Relaxed point defects in Cd5ZnO6 (C2/m)

Each is one defect in a periodic cell, named by the atoms that it adds and removes. Nearby atoms may have rearranged, and its site needn't be the most stable one. Unless it was free, the lattice is the bulk crystal's, which may come from another functional.

One Cd vacancy (Cd39O48Zn8), relaxed in r2SCAN:
95
Lattice="3.7695 0 -10.6991 5.679 9.8608 -0.0004 18.9466 19.7215 10.6977" pbc="T T T"
O 7.6 6.514 -9.336
O 4.836 1.649 -9.235
Cd 8.525 8.258 -8.087
Cd 5.686 3.306 -8.01
O 6.745 4.933 -6.791
O 9.592 9.861 -6.794
O 9.4 6.482 -6.727
O 12.286 11.442 -6.673
Cd 10.405 8.219 -5.369
Cd 10.405 11.503 -5.369
Cd 13.243 13.159 -5.35
Cd 1.885 0 -5.35
Cd 4.724 4.93 -5.35
Cd 7.564 6.575 -5.35
O 2.865 1.6 -4.021
O 5.727 6.482 -3.973
O 8.544 8.26 -4.021
O 14.199 11.442 -4.028
O 11.379 13.221 -3.983
O 17.059 16.361 -3.983
O 11.185 9.861 -3.879
O 14.061 14.794 -3.909
Cd 3.78 3.272 -2.666
Zn 6.606 4.947 -2.659
Zn 9.497 9.861 -2.705
Cd 12.315 11.515 -2.665
Cd 15.12 13.167 -2.69
Cd 15.138 16.449 -2.666
Cd 17.994 18.068 -2.665
Zn 23.643 24.635 -2.66
Cd 6.602 8.258 -2.613
Zn 20.903 19.722 -2.548
O 7.869 9.861 -1.571
O 21.649 21.371 -1.466
O 4.855 4.939 -1.425
O 7.528 6.514 -1.364
O 13.19 13.259 -1.381
O 16.213 14.782 -1.426
O 18.869 16.323 -1.382
O 19.061 19.722 -1.44
O 10.391 11.462 -1.337
O 16.07 18.12 -1.337
Cd 2.84 4.93 0
Cd 5.679 6.669 0
Cd 8.454 8.271 -0.017
Cd 11.358 9.861 -0.001
Cd 8.454 11.45 -0.017
Cd 11.358 13.17 -0.001
Cd 14.198 14.791 -0.001
Cd 17.037 16.412 -0.001
Cd 19.941 18.132 0.015
Cd 19.941 21.311 0.015
Cd 22.716 22.913 -0.001
O 12.325 11.462 1.335
O 18.004 18.12 1.335
O 9.334 9.861 1.438
O 9.526 13.259 1.38
O 12.182 14.8 1.424
O 15.205 16.323 1.379
O 20.867 23.069 1.362
O 23.54 24.643 1.424
O 6.746 8.211 1.464
O 20.526 19.722 1.569
Zn 7.492 9.861 2.546
Cd 21.793 21.324 2.611
Zn 4.752 4.947 2.658
Cd 10.402 11.515 2.663
Cd 13.257 13.133 2.665
Cd 13.275 16.416 2.688
Cd 16.081 18.068 2.663
Zn 18.898 19.722 2.704
Zn 21.789 24.635 2.657
Cd 24.615 26.31 2.664
O 14.334 14.788 3.908
O 17.21 19.722 3.877
O 11.337 13.221 3.981
O 17.016 16.361 3.981
O 14.196 18.141 4.026
O 19.851 21.322 4.019
O 22.668 23.1 3.971
O 25.53 27.982 4.019
Cd 9.473 9.861 5.349
Cd 12.313 14.791 5.349
Cd 15.152 16.423 5.348
Cd 20.831 23.007 5.348
Cd 17.991 18.08 5.367
Cd 17.991 21.363 5.367
O 16.109 18.141 6.671
O 18.995 23.1 6.725
O 18.803 19.722 6.792
O 21.65 24.649 6.789
Cd 22.709 26.276 8.008
Cd 19.87 21.324 8.085
O 23.559 27.933 9.233
O 20.795 23.069 9.334
